Relaxed surfaces of GdTaRb8Ce2S12 (C2)

Miller indices refer to the conventional cell with roughly a = 7.2 Å, b = 12.5 Å, c = 15.9 Å, beta = 107.7°. A slab's termination, or an adsorbate's site, needn't be the most stable one. Unless it was free, the lattice is the bulk crystal's, which may come from another functional.

A (10-2) slab (8 Ce, 4 Gd, 32 Rb, 48 S and 4 Ta atoms, net moment 28 μB), relaxed in r2SCAN+rVV10 with the first 48 atoms held:
96
Lattice="12.5675 0 0 0 17.9247 0 0 0 26.2639" pbc="T T F"
S 8.625 2.081 11.019
S 3.718 1.883 11.327
S 3.894 11.036 11.261
S 8.702 11.039 11.256
S 0.009 7.215 11.518
S 0.183 16.304 11.532
Ta 2.101 0 11.597
Rb 6.276 0 11.597
Gd 10.441 0 11.597
Rb 1.901 4.442 11.578
Rb 6.271 4.416 11.577
Rb 10.684 4.413 11.569
Ce 2.122 8.962 11.597
Rb 6.298 8.962 11.597
Ce 10.467 8.962 11.597
Rb 1.901 13.482 11.617
Rb 6.271 13.509 11.618
Rb 10.684 13.512 11.625
S 0.183 1.621 11.662
S 0.009 10.71 11.676
S 3.894 6.889 11.934
S 8.702 6.886 11.938
S 3.718 16.041 11.868
S 8.625 15.844 12.176
S 2.342 0.122 14.088
S 2.418 9.08 14.326
S 10.177 9.077 14.33
S 10.002 17.849 14.396
Rb 4.4 2.454 14.639
Rb 8.185 2.484 14.647
Rb 12.554 2.457 14.646
S 6.293 5.256 14.588
S 6.466 14.345 14.602
Rb 0.014 7.004 14.667
Ce 4.184 7.004 14.667
Ce 8.405 7.004 14.667
S 6.293 8.751 14.746
Rb 8.185 11.524 14.686
Rb 12.554 11.55 14.687
Rb 4.4 11.553 14.695
Gd 4.157 15.966 14.667
Ta 8.385 15.966 14.667
Rb 12.56 15.966 14.667
S 6.466 17.587 14.731
S 10.002 14.083 14.937
S 2.418 4.927 15.007
S 10.177 4.93 15.003
S 2.342 13.885 15.245
S 9.598 3.24 7.573
Rb 8.186 15.457 7.739
S 6.441 0.321 8.117
Rb 0.034 10.946 8.148
S 6.328 9.287 8.233
S 2.531 12.938 8.242
S 10.109 12.928 8.208
Rb 12.469 1.882 8.252
S 2.418 3.946 8.262
Rb 8.309 6.279 8.343
Rb 0.284 6.573 8.255
Rb 4.463 6.396 8.437
Rb 12.564 15.471 8.374
S 6.328 12.774 8.482
Ce 4.232 11.048 8.639
Ce 8.418 11.028 8.639
Rb 4.411 15.531 8.555
Ta 8.232 1.835 8.73
Gd 4.113 2.019 8.73
S 6.411 3.548 8.659
S 2.489 8.946 8.872
S 10.165 8.903 8.866
S 9.873 17.878 8.868
S 2.319 17.814 9.132
S 8.602 16.077 17.132
S 8.773 7.02 17.392
S 3.881 7.063 17.398
S 3.589 16.013 17.396
Gd 10.396 13.947 17.534
Ta 1.949 14.131 17.534
Ce 2.134 4.938 17.625
Ce 10.516 4.918 17.625
S 0.128 12.418 17.605
Rb 10.695 0.435 17.709
S 0.044 3.192 17.782
Rb 10.746 9.57 17.827
Rb 6.28 0.495 17.89
Rb 2.025 9.687 17.921
S 8.815 3.028 18.022
S 0.044 6.679 18.03
Rb 6.567 9.393 18.009
S 8.702 12.02 18.001
Rb 6.186 14.084 18.012
S 3.825 3.038 18.055
Rb 6.317 5.02 18.116
S 0.157 15.644 18.147
Rb 1.902 0.509 18.525
S 3.314 12.726 18.691

A (132) slab (8 Ce, 4 Gd, 32 Rb, 48 S and 4 Ta atoms, net moment 28 μB), relaxed in r2SCAN+rVV10 with the first 48 atoms held:
96
Lattice="12.6014 0 0 4.2878 17.9641 0 0 0 26.1925" pbc="T T F"
S 7.111 0.92 11.004
S 2.917 9.902 11.216
S 7.734 9.855 11.237
S 12.029 1.068 11.311
S 11.612 13.697 11.418
Rb 5.427 16.378 11.365
S 2.953 4.593 11.456
Rb 9.606 7.281 11.455
Ce 9.525 11.915 11.544
Rb 9.512 16.476 11.53
Ta 1.07 2.943 11.559
Rb 9.464 2.949 11.569
Gd 5.251 2.961 11.587
Rb 13.699 7.392 11.616
Rb 5.318 11.921 11.554
Ce 13.709 11.931 11.568
S 2.952 1.307 11.681
Rb 5.196 7.492 11.73
S 11.621 10.144 11.687
Rb 13.634 16.545 11.68
S 12.007 4.8 11.857
S 7.715 13.945 11.898
S 15.508 13.989 11.872
S 7.112 5.027 12.134
S 0.822 2.884 14.058
S 14.046 11.819 14.291
S 9.229 11.866 14.27
Rb 7.451 0.378 14.42
S 5.739 3.032 14.365
S 9.265 6.557 14.51
Rb 3.317 9.245 14.509
S 5.322 15.661 14.473
Rb 11.536 0.476 14.584
Rb 3.175 4.913 14.623
Ta 7.382 4.907 14.613
Gd 11.563 4.925 14.642
Ce 7.42 13.895 14.622
Rb 11.63 13.885 14.608
Ce 15.837 13.879 14.598
Rb 3.057 0.545 14.734
S 9.264 3.271 14.735
Rb 7.41 9.356 14.671
S 5.332 12.108 14.741
Rb 11.508 9.456 14.784
S 5.717 6.764 14.911
S 9.218 15.953 14.926
S 14.027 15.909 14.952
S 13.424 6.991 15.188
S 10.43 17.655 7.555
Rb 7.361 5.402 7.709
S 9.258 2.647 8.073
S 9.094 8.002 8.128
Rb 11.583 9.961 8.095
S 4.971 17.047 8.13
Rb 3.238 1.048 8.244
S 14.082 7.931 8.214
S 5.262 11.581 8.171
Rb 7.038 14.377 8.206
Rb 3.292 5.25 8.337
Rb 11.657 14.556 8.253
Rb 11.522 5.558 8.433
Rb 15.657 14.557 8.356
S 5.293 8.084 8.528
Ce 3.185 9.825 8.597
Ce 7.368 9.851 8.628
Gd 11.583 0.972 8.716
Ta 7.505 1.107 8.706
S 13.599 17.356 8.721
S 14.001 11.898 8.836
S 9.12 11.977 8.818
S 5.811 2.951 8.853
S 0.801 3.077 9.105
S 7.145 4.852 17.086
S 7.758 13.876 17.34
S 15.457 13.857 17.33
S 12.149 4.894 17.363
Ta 13.809 6.776 17.468
Gd 5.306 6.933 17.505
S 3.019 8.484 17.497
Ce 9.549 15.942 17.555
Ce 13.705 15.947 17.572
S 11.623 17.702 17.589
Rb 5.233 2.483 17.719
Rb 13.679 11.211 17.799
Rb 9.396 2.583 17.881
Rb 5.144 11.414 17.941
Rb 9.55 6.808 17.951
S 7.02 8.843 17.992
Rb 9.401 11.254 17.974
S 11.615 14.173 17.987
Rb 5.304 15.847 18.031
S 15.406 17.836 18.011
S 2.972 5.226 18.083
S 7.826 17.79 18.073
Rb 1.15 2.286 18.207
S 12.403 8.221 18.554

A (11-3) slab (6 Ce, 3 Gd, 24 Rb, 36 S and 3 Ta atoms, net moment 21 μB), relaxed in r2SCAN+rVV10 with the first 26 atoms held:
72
Lattice="7.2624 0 0 -1.2229 21.0419 0 0 0 29.0676" pbc="T T F"
Rb 2.039 3.125 12.069
Rb 5.499 18.413 12.474
S 2.215 9.449 12.881
Rb 2.905 12.681 12.898
S 4.12 15.606 13.118
Gd 0.627 7.145 13.245
S 2.717 19.542 13.561
Rb 5.481 1.584 13.65
S -0.138 4.507 13.893
S 5.513 8.516 13.905
Ce 1.885 16.956 13.978
Rb -0.365 11.334 14.246
S 0.496 14.604 14.226
Rb 4.286 5.692 14.744
Rb 1.707 0.035 15.216
S -0.38 17.833 15.25
S 2.694 3.016 15.433
Ce 5.495 15.483 15.498
Rb 3.081 9.796 15.842
S 1.45 6.582 15.897
S 4.672 12.896 15.915
Ta 0.673 4.235 16.247
S 3.264 16.838 16.351
S 6.685 2.067 16.471
Rb 4.467 19.782 16.593
Rb 1.887 14.028 16.999
Rb 3.101 1.66 7.665
S 5.432 13.703 8.356
Rb -0.655 16.932 8.36
S 0.425 20.066 8.663
S 0.328 2.766 8.915
Rb 1.527 6.346 9.068
Gd 4.082 11.686 9.214
S 3.61 8.906 9.404
S 4.128 19.12 9.519
Ce 6.832 0.371 9.67
Rb 3.235 15.698 9.654
Rb 0.505 10.055 9.888
S 1.961 12.832 9.921
S 4.417 1.27 10.612
Rb 5.463 4.42 10.84
Ce 1.908 19.864 10.939
S 6.331 7.38 10.96
Rb -0.609 14.128 11.259
S 1.042 17.33 11.364
S 5.171 10.925 11.551
Ta 4.26 8.621 11.731
S 0.874 0.175 11.948
S 2.996 6.386 11.876
Rb 6.518 8.329 17.401
S 5.904 5.099 17.517
S 0.443 11.255 17.526
Gd 4.284 2.912 17.659
S 3.301 0.202 17.934
S 6.328 15.173 18.193
Rb 0.57 18.204 18.311
S 1.9 4.112 18.406
Ce 5.428 12.49 18.58
Rb 3.281 6.975 18.71
S 4.122 10.143 18.79
Rb 3.909 16.587 19.62
S 5.005 19.722 19.73
Rb 0.811 1.405 19.822
Ce 1.726 10.901 19.831
S 3.172 13.34 19.94
Ta 3.137 21.001 19.964
S 0.994 8.481 20.262
S 4.843 2.167 20.42
Rb -0.185 5.491 20.522
S -0.448 12.086 20.817
Rb 0.614 14.891 21.237
S 1.663 19.948 21.266

A (110) slab (4 Ce, 2 Gd, 16 Rb, 24 S and 2 Ta atoms, net moment 14 μB), relaxed in r2SCAN+rVV10 with the first 18 atoms held:
48
Lattice="7.2624 0 0 2.467 15.6982 0 0 0 28.0392" pbc="T T F"
S 4.218 0.527 11.962
Gd 1.811 1.998 12.015
Ce 3.067 9.844 12.002
S 5.33 8.303 12.123
Rb 7.74 6.189 13.119
Rb 8.969 14.119 13.089
S 3.94 11.917 13.584
S 2.634 4.009 13.834
Rb 5.47 2.564 14.025
Rb 6.722 10.41 14.014
S 2.244 8.905 14.449
S 1.045 1.233 14.621
Rb 5.69 14.66 14.9
Rb 4.469 6.677 14.961
S 7.05 4.55 15.905
S 8.105 12.519 15.91
Ta 1.857 3.132 16.039
Ce 3.108 10.978 16.03
Rb 3.153 8.406 7.777
S 5.735 1.159 8.098
Rb 7.81 4.152 8.188
S 6.278 7.48 8.169
Rb 9.149 13.656 8.772
S 4.421 10.684 9.689
S 3.372 2.884 9.876
Ce 6.683 9.199 10.039
Ta 5.448 1.708 10.267
Rb 4.251 5.691 10.743
S 1.746 7.897 10.653
S 0.228 0.209 10.815
S 8.116 11.338 11.008
Rb 5.298 13.484 10.959
S 6.737 3.512 11.1
S 3.808 1.731 16.738
S 5.324 9.52 16.836
S 3.023 4.956 17.216
Rb 7.787 7.282 17.343
S 4.459 12.935 17.284
Rb 9.083 15.161 17.331
Gd 5.495 3.692 17.84
S 0.629 2.26 18.028
Ce 6.781 11.634 18.012
S 1.742 10.081 18.192
Rb 5.057 15.503 19.219
Rb 4.009 7.865 19.261
S 7.408 13.441 19.62
S 5.892 5.317 19.787
Rb 1.696 4.363 20.161
